Relaxed surfaces of PdTiSn (P-4m2)

Miller indices refer to the conventional cell with roughly a = 13.0 Å, c = 6.1 Å. A slab's termination, or an adsorbate's site, needn't be the most stable one. Unless it was free, the lattice is the bulk crystal's, which may come from another functional.

A (110) slab (36 Pd, 36 Sn and 36 Ti atoms), relaxed in PBEsol with the first 66 atoms held:
108
Lattice="6.1619 0 0 0 18.3307 0 0 0 33.0307" pbc="T T F"
Ti 1.545 1.526 11.948
Sn 1.58 4.583 11.933
Ti 4.635 4.583 11.933
Ti 1.545 7.639 11.918
Sn 4.614 7.644 11.915
Sn 1.548 10.686 11.915
Ti 4.617 10.692 11.918
Ti 1.527 13.748 11.933
Sn 4.582 13.748 11.933
Ti 4.617 16.804 11.948
Sn 4.614 1.521 11.951
Sn 1.548 16.81 11.951
Pd 0.008 3.089 13.426
Pd 0 9.165 13.447
Pd 6.154 15.241 13.426
Pd 3.081 0 13.5
Pd 3.095 6.117 13.467
Pd 3.067 12.213 13.467
Sn 1.38 1.478 15.037
Ti 4.716 1.531 14.985
Ti 1.545 4.568 14.989
Sn 4.614 4.565 14.994
Sn 1.537 7.634 14.984
Ti 4.624 7.638 14.988
Ti 1.538 10.692 14.988
Sn 4.625 10.697 14.984
Sn 1.548 13.766 14.994
Ti 4.617 13.763 14.989
Ti 1.446 16.8 14.985
Sn 4.782 16.853 15.037
Pd 3.081 0 16.515
Pd 3.081 3.015 16.515
Pd 0 6.097 16.515
Pd 3.081 9.165 16.515
Pd 0 12.233 16.515
Pd 3.081 15.316 16.515
Ti 1.446 1.531 18.046
Sn 4.782 1.478 17.993
Sn 1.548 4.565 18.036
Ti 4.617 4.568 18.042
Ti 1.538 7.638 18.042
Sn 4.625 7.634 18.047
Sn 1.537 10.697 18.047
Ti 4.624 10.692 18.042
Ti 1.545 13.763 18.042
Sn 4.614 13.766 18.036
Ti 4.716 16.8 18.046
Sn 1.38 16.853 17.993
Pd 3.081 0 19.53
Pd 6.154 3.089 19.605
Pd 3.067 6.117 19.563
Pd 0 9.165 19.583
Pd 3.095 12.213 19.563
Pd 0.008 15.241 19.605
Sn 1.548 1.521 21.08
Ti 4.617 1.526 21.083
Ti 1.527 4.583 21.098
Sn 4.582 4.583 21.098
Sn 1.548 7.644 21.116
Ti 4.617 7.639 21.113
Ti 1.545 10.692 21.113
Sn 4.614 10.686 21.116
Sn 1.58 13.748 21.098
Ti 4.635 13.748 21.098
Ti 1.545 16.804 21.083
Sn 4.614 16.81 21.08
Pd 3.081 9.165 7.405
Pd 3.081 0 7.596
Pd 2.977 6.202 7.567
Pd 3.185 12.129 7.567
Sn 4.679 4.462 8.715
Sn 1.483 13.868 8.715
Sn 1.384 1.659 8.767
Sn 1.245 7.801 8.788
Sn 4.916 10.53 8.788
Sn 4.778 16.672 8.767
Ti 1.501 4.548 8.936
Ti 4.525 7.545 8.948
Ti 1.637 10.786 8.948
Ti 4.661 13.783 8.936
Ti 4.595 1.505 8.966
Ti 1.567 16.826 8.966
Pd 0 0 10.433
Pd 3.081 3.04 10.41
Pd 6.14 6.057 10.42
Pd 3.081 9.165 10.418
Pd 0.022 12.273 10.42
Pd 3.081 15.291 10.41
Pd 0 0 22.596
Pd 3.067 3.058 22.624
Pd 0 6.109 22.608
Pd 3.081 9.165 22.629
Pd 0 12.221 22.608
Pd 3.095 15.273 22.624
Ti 1.515 1.545 24.064
Ti 4.657 4.6 24.072
Ti 1.461 7.747 24.083
Ti 4.701 10.584 24.083
Ti 1.505 13.731 24.072
Ti 4.647 16.786 24.064
Sn 4.484 1.393 24.259
Sn 1.716 4.781 24.277
Sn 4.62 7.629 24.28
Sn 1.542 10.702 24.28
Sn 4.446 13.55 24.277
Sn 1.678 16.938 24.259
Pd 0.018 3.081 25.411
Pd 6.144 15.25 25.411

A (110) slab (36 Pd, 36 Sn and 36 Ti atoms), relaxed in PBEsol with the first 54 atoms held:
108
Lattice="6.1619 0 0 0 18.3307 0 0 0 31.5526" pbc="T T F"
Ti 1.545 1.526 11.948
Sn 1.58 4.583 11.933
Ti 4.635 4.583 11.933
Ti 1.545 7.639 11.918
Sn 4.614 7.644 11.915
Sn 1.548 10.686 11.915
Ti 4.617 10.692 11.918
Ti 1.527 13.748 11.933
Sn 4.582 13.748 11.933
Ti 4.617 16.804 11.948
Sn 4.614 1.521 11.951
Sn 1.548 16.81 11.951
Pd 0.008 3.089 13.426
Pd 0 9.165 13.447
Pd 6.154 15.241 13.426
Pd 3.081 0 13.5
Pd 3.095 6.117 13.467
Pd 3.067 12.213 13.467
Sn 1.38 1.478 15.037
Ti 4.716 1.531 14.985
Ti 1.545 4.568 14.989
Sn 4.614 4.565 14.994
Sn 1.537 7.634 14.984
Ti 4.624 7.638 14.988
Ti 1.538 10.692 14.988
Sn 4.625 10.697 14.984
Sn 1.548 13.766 14.994
Ti 4.617 13.763 14.989
Ti 1.446 16.8 14.985
Sn 4.782 16.853 15.037
Pd 3.081 0 16.515
Pd 3.081 3.015 16.515
Pd 0 6.097 16.515
Pd 3.081 9.165 16.515
Pd 0 12.233 16.515
Pd 3.081 15.316 16.515
Ti 1.446 1.531 18.046
Sn 4.782 1.478 17.993
Sn 1.548 4.565 18.036
Ti 4.617 4.568 18.042
Ti 1.538 7.638 18.042
Sn 4.625 7.634 18.047
Sn 1.537 10.697 18.047
Ti 4.624 10.692 18.042
Ti 1.545 13.763 18.042
Sn 4.614 13.766 18.036
Ti 4.716 16.8 18.046
Sn 1.38 16.853 17.993
Pd 3.081 0 19.53
Pd 6.154 3.089 19.605
Pd 3.067 6.117 19.563
Pd 0 9.165 19.583
Pd 3.095 12.213 19.563
Pd 0.008 15.241 19.605
Pd 3.081 9.165 7.337
Pd 3.081 0 7.469
Pd 6.092 3.048 7.468
Pd 2.871 6.288 7.507
Pd 3.291 12.043 7.507
Pd 0.07 15.282 7.468
Sn 1.52 1.532 8.838
Sn 4.498 4.635 8.756
Sn 1.224 7.841 8.813
Sn 4.938 10.489 8.813
Sn 1.664 13.695 8.756
Sn 4.642 16.798 8.838
Ti 4.608 1.527 8.922
Ti 1.46 4.569 8.914
Ti 4.499 7.602 8.921
Ti 1.663 10.729 8.921
Ti 4.702 13.762 8.914
Ti 1.554 16.803 8.922
Pd 0 0 10.43
Pd 3.083 3.052 10.401
Pd 6.131 6.065 10.407
Pd 3.081 9.165 10.43
Pd 0.031 12.266 10.407
Pd 3.079 15.279 10.401
Sn 1.535 1.538 21.06
Ti 1.518 4.611 21.127
Sn 4.596 4.59 21.098
Sn 1.525 7.632 21.092
Ti 4.598 7.644 21.092
Ti 1.564 10.686 21.092
Sn 4.637 10.698 21.092
Sn 1.566 13.74 21.098
Ti 4.643 13.719 21.127
Sn 4.627 16.793 21.06
Ti 4.56 1.485 21.15
Ti 1.602 16.845 21.15
Pd 0 0 22.625
Pd 3.044 3.096 22.634
Pd 6.106 6.157 22.619
Pd 3.081 9.165 22.583
Pd 0.056 12.173 22.619
Pd 3.118 15.235 22.634
Ti 2.053 0.975 23.85
Ti 4.109 17.356 23.85
Ti 4.382 4.815 24.059
Ti 1.631 7.577 24.066
Ti 4.531 10.753 24.066
Ti 1.78 13.516 24.059
Sn 4.855 1.807 24.232
Sn 1.463 4.621 24.246
Sn 4.699 13.71 24.246
Sn 1.307 16.523 24.232
Sn 4.635 7.736 24.293
Sn 1.527 10.594 24.293

A (101) slab (36 Pd, 36 Sn and 36 Ti atoms), relaxed in PBEsol with the first 47 atoms held:
108
Lattice="12.9618 0 0 0 14.3519 0 0 0 25.4608" pbc="T T F"
Pd 2.132 2.043 10.671
Pd 6.481 2.014 10.7
Pd 10.83 2.043 10.671
Pd 0 9.234 10.656
Pd 4.311 9.185 10.688
Pd 8.65 9.185 10.688
Ti 0 11.8 11.135
Ti 4.321 11.805 11.145
Ti 8.64 11.805 11.145
Ti 6.481 4.636 11.16
Ti 2.165 4.67 11.233
Ti 10.797 4.67 11.233
Sn 4.303 2.683 12.065
Sn 8.658 2.683 12.065
Sn 2.152 9.842 12.089
Sn 6.481 9.848 12.074
Sn 10.81 9.842 12.089
Sn 0 2.811 12.19
Pd 4.369 5.295 12.546
Pd 8.593 5.295 12.546
Pd 2.17 12.461 12.526
Pd 6.481 12.467 12.539
Pd 10.791 12.461 12.526
Ti 0 7.867 12.915
Ti 2.151 0.736 12.993
Ti 6.481 0.728 13.005
Ti 10.811 0.736 12.993
Ti 4.309 7.897 13.011
Ti 8.653 7.897 13.011
Sn 2.09 5.884 13.785
Sn 10.871 5.884 13.785
Sn 0 13.112 13.894
Sn 4.315 13.13 13.933
Sn 8.646 13.13 13.933
Sn 6.481 5.97 13.966
Pd 0 1.342 14.407
Pd 4.311 1.397 14.39
Pd 8.65 1.397 14.39
Pd 2.132 8.54 14.406
Pd 10.83 8.54 14.406
Pd 6.481 8.58 14.402
Ti 0 3.957 14.774
Ti 4.309 4.012 14.858
Ti 8.653 4.012 14.858
Ti 2.151 11.165 14.858
Ti 6.481 11.179 14.859
Ti 10.811 11.165 14.858
Ti 0 4.897 7.575
Sn 2.104 2.947 7.973
Sn 10.858 2.947 7.973
Sn 0 9.993 7.996
Sn 4.31 9.977 8.037
Sn 8.652 9.977 8.037
Sn 6.481 2.897 8.075
Pd 2.087 5.66 8.845
Pd 10.875 5.66 8.845
Pd 0 12.71 8.846
Pd 6.481 5.578 8.913
Pd 4.308 12.712 8.872
Pd 8.654 12.712 8.872
Ti 0 1.168 9.212
Ti 4.288 1.269 9.231
Ti 8.673 1.269 9.231
Ti 2.102 8.362 9.203
Ti 10.86 8.362 9.203
Ti 6.481 8.39 9.266
Ti 4.27 3.924 9.423
Ti 8.691 3.924 9.423
Ti 2.157 11.047 9.39
Ti 10.805 11.047 9.39
Ti 6.481 11.053 9.38
Pd 0 3.776 9.723
Sn 4.287 6.607 10.137
Sn 8.675 6.607 10.137
Sn 2.146 13.793 10.115
Sn 6.481 13.787 10.098
Sn 10.816 13.793 10.115
Sn 0 6.528 10.36
Pd 0 6.627 15.299
Sn 6.481 2.134 15.766
Sn 2.148 2.192 15.795
Sn 10.814 2.192 15.795
Sn 4.304 9.294 15.788
Sn 8.658 9.294 15.788
Sn 0 9.267 16.021
Pd 2.092 4.832 16.211
Pd 10.87 4.832 16.211
Pd 0 11.911 16.206
Pd 4.319 11.904 16.218
Pd 8.643 11.904 16.218
Pd 6.481 4.728 16.251
Ti 0 0.116 16.704
Ti 4.316 0.131 16.697
Ti 8.646 0.131 16.697
Ti 6.481 7.303 16.682
Ti 2.192 7.383 16.809
Ti 10.77 7.383 16.809
Sn 4.28 5.403 17.547
Sn 8.682 5.403 17.547
Sn 2.161 12.567 17.558
Sn 6.481 12.557 17.564
Sn 10.8 12.567 17.558
Sn 0 5.713 17.811
Pd 2.168 0.768 17.969
Pd 6.481 0.758 17.971
Pd 10.794 0.768 17.969
Pd 4.481 7.951 18.023
Pd 8.481 7.951 18.023

A (001) slab (36 Pd, 36 Sn and 36 Ti atoms), relaxed in PBEsol with the first 44 atoms held:
108
Lattice="12.9618 0 0 0 12.9618 0 0 0 27.0395" pbc="T T F"
Sn 6.481 0 11.94
Ti 4.309 2.151 11.974
Ti 8.653 2.151 11.974
Sn 2.152 4.303 11.972
Sn 6.481 4.315 11.983
Sn 10.81 4.303 11.972
Ti 0 6.481 11.993
Ti 4.321 6.481 11.982
Ti 8.64 6.481 11.982
Sn 6.481 8.646 11.983
Sn 2.152 8.658 11.972
Sn 10.81 8.658 11.972
Ti 4.309 10.811 11.974
Ti 8.653 10.811 11.974
Sn 2.09 0 12.14
Sn 10.871 0 12.14
Ti 0 2.165 12.074
Ti 0 10.797 12.074
Pd 4.369 0 13.512
Pd 8.593 0 13.512
Pd 4.311 4.311 13.52
Pd 8.65 4.311 13.52
Pd 0 4.369 13.528
Pd 0 8.593 13.528
Pd 4.311 8.65 13.52
Pd 8.65 8.65 13.52
Sn 0 2.09 14.9
Sn 0 10.871 14.9
Ti 2.165 0 14.966
Ti 6.481 0 15.047
Ti 10.797 0 14.966
Sn 4.303 2.152 15.067
Sn 8.658 2.152 15.067
Ti 2.151 4.309 15.065
Ti 6.481 4.321 15.058
Ti 10.811 4.309 15.065
Sn 0 6.481 15.1
Sn 4.315 6.481 15.057
Sn 8.646 6.481 15.057
Ti 6.481 8.64 15.058
Ti 2.151 8.653 15.065
Ti 10.811 8.653 15.065
Sn 4.303 10.81 15.067
Sn 8.658 10.81 15.067
Pd 4.499 0 7.484
Pd 8.537 0 7.544
Pd 4.3 4.338 7.505
Pd 4.3 8.624 7.505
Sn 12.936 2.313 8.735
Sn 12.936 10.648 8.735
Sn 8.659 2.38 8.751
Sn 8.668 6.481 8.8
Sn 12.949 6.481 8.776
Sn 8.659 10.582 8.751
Ti 2.26 0 8.911
Sn 4.327 2.175 8.884
Ti 6.538 4.362 8.948
Sn 4.299 6.481 8.913
Ti 6.538 8.6 8.948
Sn 4.327 10.787 8.884
Ti 6.543 0 8.985
Ti 10.629 0 8.978
Ti 2.059 4.325 8.962
Ti 10.837 4.364 8.985
Ti 2.059 8.636 8.962
Ti 10.837 8.598 8.985
Pd 0.007 0 10.217
Pd 6.512 2.183 10.431
Pd 6.512 10.778 10.431
Pd 2.154 2.124 10.458
Pd 10.772 2.124 10.46
Pd 2.131 6.481 10.466
Pd 6.49 6.481 10.463
Pd 10.815 6.481 10.484
Pd 2.154 10.838 10.458
Pd 10.772 10.838 10.46
Pd 2.128 2.176 16.554
Pd 6.488 2.177 16.568
Pd 10.828 2.222 16.617
Pd 2.183 6.481 16.584
Pd 6.468 6.481 16.569
Pd 10.791 6.481 16.618
Pd 10.828 10.74 16.617
Pd 2.128 10.786 16.554
Pd 6.488 10.784 16.568
Pd 12.569 0 16.981
Ti 4.332 1.462 17.858
Ti 4.332 11.5 17.858
Ti 8.574 2.35 18.045
Ti 0.104 2.408 17.987
Ti 0.072 6.481 18.044
Ti 8.567 6.481 18.034
Ti 0.104 10.554 17.987
Ti 8.574 10.612 18.045
Ti 4.33 6.481 18.101
Sn 6.762 0 18.223
Sn 10.214 0 18.233
Sn 2.543 4.28 18.218
Sn 6.116 4.281 18.215
Sn 2.543 8.681 18.218
Sn 6.116 8.681 18.215
Sn 1.949 0 18.309
Sn 10.81 4.371 18.305
Sn 10.81 8.591 18.305
Pd 0.225 4.471 19.495
Pd 8.437 4.455 19.484
Pd 0.225 8.491 19.495
Pd 8.437 8.507 19.484

A (100) slab (18 Pd, 18 Sn and 18 Ti atoms), relaxed in PBEsol with the first 18 atoms held:
54
Lattice="6.1619 0 0 0 12.9618 0 0 0 25.5715" pbc="T T F"
Pd 6.154 0 11.719
Sn 1.548 2.152 11.653
Ti 4.617 2.151 11.659
Pd 0 4.311 11.661
Sn 1.537 6.481 11.665
Ti 4.624 6.481 11.671
Pd 0 8.65 11.661
Sn 1.548 10.81 11.653
Ti 4.617 10.811 11.659
Ti 1.527 0 13.831
Sn 4.582 0 13.831
Pd 3.067 2.17 13.831
Ti 1.538 4.321 13.831
Sn 4.625 4.315 13.831
Pd 3.081 6.481 13.831
Ti 1.538 8.64 13.831
Sn 4.625 8.646 13.831
Pd 3.067 10.791 13.831
Sn 1.743 6.481 7.137
Sn 1.446 2.048 7.273
Sn 1.446 10.914 7.273
Pd 3.131 0 7.369
Pd 0.031 4.339 7.412
Pd 0.031 8.623 7.412
Ti 4.726 6.481 7.494
Ti 4.862 1.996 7.591
Ti 4.862 10.966 7.591
Ti 1.329 0 9.408
Pd 3.047 2.151 9.462
Ti 1.531 4.336 9.456
Sn 4.606 4.288 9.505
Pd 3.115 6.481 9.513
Ti 1.531 8.625 9.456
Sn 4.606 8.674 9.505
Pd 3.047 10.811 9.462
Sn 4.665 0 9.581
Pd 6.155 0 15.99
Sn 1.514 2.159 15.971
Ti 4.596 2.161 16.04
Pd 0.003 4.321 15.998
Sn 1.521 6.481 15.969
Ti 4.602 6.481 16.041
Pd 0.003 8.64 15.998
Sn 1.514 10.803 15.971
Ti 4.596 10.801 16.04
Ti 1.595 0 18.005
Ti 1.6 4.321 18.009
Ti 1.6 8.641 18.009
Pd 3.097 2.16 18.061
Pd 3.102 6.481 18.061
Pd 3.097 10.801 18.061
Sn 4.787 0 18.361
Sn 4.791 4.319 18.364
Sn 4.791 8.643 18.364

A (211) slab (54 Pd, 54 Sn and 54 Ti atoms), relaxed in PBEsol with the first 54 atoms held:
162
Lattice="14.3519 0 0 -5.2912 17.0847 0 0 0 26.7575" pbc="T T F"
Ti 4.498 2.03 11.638
Ti 1.222 4.88 11.642
Ti -2.063 7.734 11.633
Ti 5.794 13.37 11.572
Ti 2.491 16.26 11.647
Ti 8.991 10.631 11.706
Pd 1.885 2.334 11.992
Pd -1.397 5.186 11.983
Pd 9.663 8.043 11.964
Pd 3.167 13.71 12.019
Pd -0.124 16.567 12.001
Sn -0.734 2.637 12.344
Sn 10.34 5.499 12.335
Sn 3.935 11.104 12.256
Sn 0.547 14.02 12.349
Sn -2.744 16.868 12.345
Sn 7.007 8.479 12.408
Ti 11.666 0.379 13.048
Ti 8.405 3.232 13.038
Ti 5.136 6.097 13.039
Ti 1.86 8.949 13.048
Ti -1.428 11.791 13.056
Ti 9.643 14.623 13.053
Pd 9.064 0.727 13.362
Pd 5.784 3.532 13.386
Pd 2.521 6.4 13.396
Pd -0.767 9.238 13.415
Pd 10.358 12.103 13.42
Pd 7.018 14.903 13.408
Sn 7.71 12.273 13.618
Sn -0.098 6.694 13.745
Sn 10.966 9.537 13.735
Sn 6.452 0.991 13.77
Sn 3.178 3.848 13.755
Sn 4.362 15.276 13.907
Pd 5.092 12.689 14.103
Ti 9.021 7.3 14.441
Ti 5.794 10.085 14.393
Ti 1.222 1.604 14.456
Ti 12.303 4.448 14.453
Ti 2.435 13.046 14.518
Ti -0.786 15.838 14.468
Pd 12.955 1.894 14.809
Pd 9.704 4.746 14.8
Pd 6.418 7.557 14.833
Pd 3.167 10.475 14.797
Pd -0.18 13.284 14.796
Pd -3.412 16.157 14.809
Sn 7.093 5.03 15.131
Sn 10.34 2.195 15.172
Sn 3.807 7.92 15.155
Sn 0.547 10.755 15.154
Sn -2.762 13.619 15.185
Sn 8.321 16.428 15.153
Ti 7.992 9.713 7.639
Sn 2.763 10.164 7.811
Pd 5.494 10.204 7.811
Sn 12.752 1.57 7.87
Sn 9.426 4.602 7.904
Sn 6.227 7.506 7.855
Sn -0.452 12.969 7.871
Sn -3.672 15.808 7.876
Pd 12.153 4.238 8.028
Pd 1.133 1.414 8.06
Pd 2.274 12.86 8.053
Pd -0.935 15.666 8.07
Ti 7.787 2.559 8.946
Ti 4.575 5.442 8.929
Ti 8.992 13.829 8.932
Ti 1.197 8.195 8.986
Ti -2.135 11 8.957
Pd 9.668 11.351 9.037
Ti 5.751 16.734 8.96
Pd 8.452 0.002 9.231
Pd 5.232 2.891 9.25
Pd -1.413 8.502 9.238
Sn 10.312 8.766 9.248
Pd 6.446 14.223 9.162
Pd 1.948 5.702 9.256
Sn 5.892 0.372 9.401
Sn 2.663 3.208 9.389
Sn -0.646 5.998 9.368
Sn 3.857 14.586 9.419
Ti 4.347 11.89 9.484
Ti 3.154 0.492 9.565
Ti -0.08 3.317 9.555
Ti 10.973 6.19 9.56
Sn 7.07 11.659 9.585
Ti 1.098 14.749 9.554
Pd 7.713 8.991 9.912
Ti 8.406 6.499 10.059
Ti 5.119 9.421 10.246
Ti 0.487 0.699 10.3
Ti 11.603 3.568 10.27
Ti 1.714 12.142 10.318
Ti -1.559 14.942 10.314
Pd 2.481 9.701 10.535
Pd 12.326 1.111 10.58
Pd 9.073 3.995 10.569
Pd 5.799 6.87 10.589
Pd -0.815 12.509 10.588
Pd -4.072 15.329 10.584
Sn 9.717 1.45 10.949
Sn -3.451 12.753 10.934
Sn 6.487 4.355 10.983
Sn 3.209 7.191 10.972
Sn -0.134 9.966 10.971
Sn 7.666 15.635 10.975
Ti 3.148 17.01 15.844
Ti 5.146 2.845 15.909
Ti 1.883 5.689 15.901
Ti -1.393 8.536 15.908
Ti 9.667 11.384 15.903
Ti 6.341 14.254 15.998
Pd 7.03 11.687 16.148
Pd 5.826 0.296 16.235
Pd 2.537 3.127 16.191
Pd -0.737 5.98 16.185
Pd 10.334 8.833 16.179
Sn 1.299 14.809 16.383
Sn 3.207 0.586 16.514
Sn -0.068 3.443 16.489
Sn 11.008 6.295 16.485
Sn 7.729 9.144 16.479
Sn 4.372 12.087 16.576
Ti 12.304 1.181 17.35
Ti 9.021 4.006 17.341
Ti 5.738 6.855 17.342
Ti -0.823 12.546 17.324
Ti 2.476 9.705 17.353
Ti -4.095 15.385 17.361
Pd 9.663 1.478 17.628
Pd 6.426 4.385 17.61
Pd 3.161 7.191 17.609
Pd -0.1 10.047 17.611
Pd -3.408 12.879 17.627
Pd 7.726 15.744 17.643
Sn 5.088 15.981 17.871
Sn 0.52 7.458 18.132
Sn -2.746 10.303 18.121
Sn 8.299 13.128 18.129
Sn 7.02 1.886 18.196
Sn 3.777 4.604 18.155
Ti 3.223 13.879 18.311
Pd 2.472 16.386 18.384
Ti 1.93 2.466 18.548
Ti -1.335 5.315 18.535
Ti 9.756 8.163 18.532
Ti 6.453 10.999 18.498
Ti -0.126 16.775 18.634
Pd 0.652 14.292 18.847
Pd -0.653 2.812 18.924
Pd 10.443 5.644 18.917
Pd 7.169 8.511 18.914
Pd -2.704 17.027 18.94
Pd 3.867 11.295 18.972
Sn 1.302 11.77 19.106
Sn -1.932 14.522 19.123
Sn 0.029 0.304 19.218
Sn 11.111 3.125 19.173
Sn 7.866 6.001 19.161
Sn 4.582 8.802 19.19

A (221) slab (54 Pd, 54 Sn and 54 Ti atoms), relaxed in PBEsol with the first 56 atoms held:
162
Lattice="17.8853 0 0 8.4918 15.7409 0 0 0 25.7317" pbc="T T F"
Pd 16.764 2.904 11.027
Pd 10.515 13.375 11.027
Ti 3.076 0.057 11.335
Sn 1.51 2.684 11.339
Ti 17.827 5.319 11.33
Sn 13.146 13.161 11.324
Sn 16.105 7.89 11.39
Ti 14.636 10.517 11.393
Pd 20.469 5.091 11.626
Pd 17.307 10.328 11.608
Pd 14.18 15.586 11.643
Ti 21.53 7.512 11.938
Sn 19.938 10.127 11.937
Ti 18.379 12.745 11.937
Ti 6.77 2.263 11.961
Sn 5.208 4.88 11.965
Sn 16.797 15.36 11.97
Pd 9.388 2.005 12.23
Pd 6.233 7.317 12.221
Pd 21.01 12.538 12.243
Sn 12.02 1.857 12.56
Ti 10.39 4.418 12.613
Ti 7.336 9.697 12.558
Sn 23.641 12.325 12.558
Ti 22.077 14.953 12.561
Sn 8.829 6.99 12.695
Pd 13.062 4.284 12.866
Pd 11.517 6.873 12.866
Pd 9.971 9.462 12.866
Pd 24.705 14.743 12.866
Sn 12.689 9.293 13.037
Ti 14.212 6.699 13.118
Ti 17.277 1.415 13.17
Sn 15.692 4.048 13.171
Ti 11.016 11.893 13.174
Sn 9.453 14.531 13.173
Pd 2.023 1.207 13.489
Pd 16.811 6.435 13.502
Pd 13.634 11.734 13.511
Sn 4.654 1.006 13.795
Ti 3.09 3.621 13.794
Sn 19.425 6.256 13.761
Ti 17.827 8.861 13.77
Sn 16.266 11.478 13.767
Ti 14.692 14.104 13.793
Pd 5.726 3.417 14.124
Pd 20.469 8.666 14.089
Pd 17.326 13.889 14.106
Sn 8.443 3.317 14.342
Ti 6.828 5.858 14.339
Ti 9.887 0.581 14.402
Sn 5.208 8.424 14.407
Ti 21.522 11.066 14.397
Sn 19.954 13.691 14.393
Pd 12.518 0.37 14.704
Pd 6.269 10.842 14.704
Sn 17.567 15.586 7.412
Sn 6.021 4.868 7.467
Pd 14.893 15.7 7.493
Ti 18.918 13.127 7.797
Sn 20.152 10.618 7.891
Sn 12.673 1.989 8.031
Ti 7.32 2.307 7.975
Pd 9.936 2.351 8.083
Sn 9.666 7.252 8.055
Pd 6.954 7.419 8.12
Sn 24.295 12.513 8.069
Pd 21.572 12.889 8.085
Ti 7.922 9.924 8.403
Ti 22.631 15.207 8.419
Ti 11.047 4.681 8.472
Pd 13.628 4.487 8.618
Pd 10.456 9.847 8.607
Sn 16.358 4.286 8.705
Sn 10.068 14.719 8.678
Pd 25.23 15.03 8.676
Ti 17.779 1.686 9.017
Sn 13.106 9.523 8.979
Ti 11.584 12.217 9.014
Ti 14.682 6.903 9.111
Pd 15.764 9.338 9.111
Pd 2.457 1.494 9.248
Sn 19.844 6.452 9.312
Pd 17.238 6.823 9.266
Sn 16.958 11.785 9.304
Pd 14.259 11.982 9.264
Sn 5.077 1.224 9.427
Ti 3.63 3.891 9.47
Ti 4.676 6.301 9.47
Ti 18.421 9.139 9.504
Ti 15.34 14.421 9.547
Pd 20.99 8.899 9.815
Pd 17.891 14.27 9.833
Pd 6.229 3.681 9.864
Sn 5.746 8.825 10.035
Ti 10.451 0.929 10.071
Ti 7.439 6.153 10.123
Ti 22.086 11.39 10.074
Sn 8.874 3.56 10.157
Sn 20.495 14.046 10.15
Pd 13.079 0.7 10.42
Pd 6.847 11.171 10.418
Pd 10.036 5.941 10.464
Ti 11.074 8.392 10.605
Ti 14.12 3.137 10.679
Sn 12.718 5.862 10.688
Sn 9.456 10.969 10.749
Ti 7.873 13.605 10.679
Sn 15.686 0.502 10.752
Sn 15.142 0.177 14.98
Sn 11.837 5.336 15.043
Sn 8.892 10.635 14.979
Ti 13.567 2.806 15.054
Ti 10.399 7.988 15.122
Ti 7.318 13.278 15.054
Pd 16.204 2.565 15.312
Pd 13.048 7.728 15.271
Pd 9.943 13.029 15.318
Sn 18.824 2.379 15.581
Sn 15.695 7.615 15.583
Ti 14.085 10.115 15.609
Ti 17.25 4.98 15.651
Sn 12.526 12.879 15.692
Ti 11.002 15.464 15.664
Pd 19.878 4.772 15.862
Pd 16.825 10.006 15.88
Pd 13.71 15.246 15.918
Ti 6.241 1.885 16.227
Ti 20.886 7.124 16.22
Ti 17.988 12.311 16.201
Ti 15.24 12.58 16.252
Sn 4.604 4.425 16.438
Sn 19.558 9.753 16.36
Sn 16.409 15.134 16.399
Pd 8.85 1.843 16.47
Pd 5.728 6.879 16.464
Pd 20.577 12.231 16.47
Ti 9.985 4.12 16.632
Pd 7.321 4.314 16.613
Sn 8.437 6.736 16.747
Ti 6.798 9.357 16.709
Ti 21.604 14.606 16.706
Sn 11.491 1.38 17.021
Pd 12.606 3.879 17.112
Pd 9.413 9.223 17.122
Sn 23.213 11.862 17.071
Pd 24.202 14.419 17.057
Ti 16.786 1.051 17.313
Ti 13.678 6.23 17.266
Ti 10.521 11.498 17.334
Pd 16.256 6.091 17.647
Pd 13.18 11.139 17.608
Pd 1.442 0.9 17.655
Sn 15.256 3.528 17.702
Ti 17.604 8.356 17.712
Sn 12.063 8.658 17.687
Sn 8.977 14.062 17.665
Sn 4.107 1.111 17.834
Ti 2.464 3.394 17.938
Pd 16.803 13.088 18.143
Sn 18.972 5.908 18.174
Sn 15.793 10.54 18.337
